Relaxed structures: monolayer Bi2Se3 on Re(10-10)

The learned potential PET-MAD placed the sheet on the contact. DFT then relaxed the sheet and the contact's outer planes.

The sheet on a slab of the contact (Bi20Re120Se30), relaxed in r2SCAN+rVV10:
170
Lattice="-8.2589 0 0 -2.0647 -17.8811 0 0 0 33.8713" pbc="T T F"
Re -9.033 -15.646 7.012
Re -6.28 -15.646 7.012
Re -3.527 -15.646 7.012
Re -9.205 -11.176 7.012
Re -6.452 -11.176 7.012
Re -3.699 -11.176 7.012
Re -6.624 -6.705 7.012
Re -3.871 -6.705 7.012
Re -1.118 -6.705 7.012
Re -6.796 -2.235 7.012
Re -4.043 -2.235 7.012
Re -1.29 -2.235 7.012
Re -7.743 -13.411 7.684
Re -4.99 -13.411 7.684
Re -2.237 -13.411 7.684
Re -7.915 -8.941 7.684
Re -5.162 -8.941 7.684
Re -2.409 -8.941 7.684
Re -8.087 -4.47 7.684
Re -5.334 -4.47 7.684
Re -2.581 -4.47 7.684
Re -5.506 0 7.684
Re -2.753 0 7.684
Re 0 0 7.684
Re -7.657 -15.646 9.256
Re -4.904 -15.646 9.256
Re -2.151 -15.646 9.256
Re -7.829 -11.176 9.256
Re -5.076 -11.176 9.256
Re -2.323 -11.176 9.256
Re -8.001 -6.705 9.256
Re -5.248 -6.705 9.256
Re -2.495 -6.705 9.256
Re -8.173 -2.235 9.256
Re -5.42 -2.235 9.256
Re -2.667 -2.235 9.256
Re -9.119 -13.411 10.041
Re -6.366 -13.411 10.041
Re -3.613 -13.411 10.041
Re -6.538 -8.941 10.041
Re -3.785 -8.941 10.041
Re -1.032 -8.941 10.041
Re -6.71 -4.47 10.041
Re -3.957 -4.47 10.041
Re -1.204 -4.47 10.041
Re -6.883 0 10.041
Re -4.13 0 10.041
Re -1.377 0 10.041
Re -9.033 -15.646 11.643
Re -6.28 -15.646 11.643
Re -3.527 -15.646 11.643
Re -9.205 -11.176 11.643
Re -6.452 -11.176 11.643
Re -3.699 -11.176 11.643
Re -6.624 -6.705 11.643
Re -3.871 -6.705 11.643
Re -1.118 -6.705 11.643
Re -6.796 -2.235 11.643
Re -4.043 -2.235 11.643
Re -1.29 -2.235 11.643
Re -7.743 -13.411 12.442
Re -4.99 -13.411 12.442
Re -2.237 -13.411 12.442
Re -7.915 -8.941 12.442
Re -5.162 -8.941 12.442
Re -2.409 -8.941 12.442
Re -8.087 -4.47 12.442
Re -5.334 -4.47 12.442
Re -2.581 -4.47 12.442
Re -5.506 0 12.442
Re -2.753 0 12.442
Re 0 0 12.442
Re -7.657 -15.646 14.023
Re -4.904 -15.646 14.023
Re -2.151 -15.646 14.023
Re -7.829 -11.176 14.023
Re -5.076 -11.176 14.023
Re -2.323 -11.176 14.023
Re -8.001 -6.705 14.023
Re -5.248 -6.705 14.023
Re -2.495 -6.705 14.023
Re -8.173 -2.235 14.023
Re -5.42 -2.235 14.023
Re -2.667 -2.235 14.023
Re -9.119 -13.411 14.832
Re -6.366 -13.411 14.832
Re -3.613 -13.411 14.832
Re -6.538 -8.941 14.832
Re -3.785 -8.941 14.832
Re -1.032 -8.941 14.832
Re -6.71 -4.47 14.832
Re -3.957 -4.47 14.832
Re -1.204 -4.47 14.832
Re -6.883 0 14.832
Re -4.13 0 14.832
Re -1.377 0 14.832
Re -9.016 -15.603 16.319
Re -6.257 -15.6 16.346
Re -6.432 -11.186 16.327
Re -6.691 -6.713 16.342
Re -3.861 -6.721 16.334
Re -3.517 -15.635 16.372
Re -9.215 -11.229 16.371
Re -3.703 -11.205 16.368
Re -1.078 -6.71 16.358
Re -6.788 -2.288 16.379
Re -4.051 -2.257 16.379
Re -1.308 -2.26 16.379
Re -7.543 -17.787 17.12
Re -4.81 -17.787 17.101
Re -4.95 -13.409 17.143
Re -7.934 -9.049 17.145
Re -5.194 -8.853 17.122
Re -5.369 -4.594 17.143
Re -2.608 -4.517 17.117
Re -10.306 -17.851 17.244
Re -2.238 -13.474 17.196
Re -7.722 -13.405 17.185
Re -2.403 -8.895 17.225
Re -8.104 -4.414 17.197
Se -2.319 -6.607 18.525
Se -7.645 -11.191 18.553
Se -3.995 -10.33 18.699
Se -5.775 -6.835 18.67
Se -6.655 -1.335 18.696
Se -1.535 -1.272 18.706
Se -4.041 -3.347 18.852
Bi -9.261 -15.926 19.105
Se -6.2 -14.07 19.238
Bi -6.068 -16.941 19.45
Se -8.235 -4.334 19.642
Se -2.383 -13.307 19.665
Bi -1.293 -9.371 20.032
Bi -7.633 -7.203 21.01
Bi -3.318 -7.298 21.24
Bi -5.502 -9.371 21.259
Bi -6.198 -3.027 21.304
Bi -2.064 -2.977 21.322
Bi -4.487 -12.819 21.537
Bi -8.523 -12.701 21.561
Se -8.238 -1.521 22.552
Se -4.123 -1.386 22.629
Se -4.385 -15.217 22.754
Se -8.448 -15.134 22.757
Se -6.139 -5.068 23.142
Se -2.313 -11.66 23.159
Se -2.037 -5.007 23.186
Se -6.417 -11.724 23.523
Se -4.305 -8.462 23.64
Se -8.406 -8.372 23.601
Bi -6.199 -0.098 24.679
Bi -2.133 -0.094 24.661
Bi -6.386 -14.289 24.844
Bi -2.232 -14.283 24.758
Bi -8.284 -3.69 24.896
Bi -4.159 -3.694 24.894
Bi -6.4 -7.223 25.326
Bi -8.476 -10.724 25.448
Bi -2.166 -7.163 25.457
Bi -4.329 -10.815 25.561
Se -2.094 -16.797 26.13
Se -6.22 -16.92 26.216
Se -2.041 -2.252 26.305
Se -6.218 -2.241 26.324
Se -4.296 -13.377 26.624
Se -8.504 -13.321 26.567
Se -8.413 -5.759 26.819
Se -4.25 -5.723 26.779
Se -6.416 -9.567 27.007
Se -2.26 -9.492 27.06
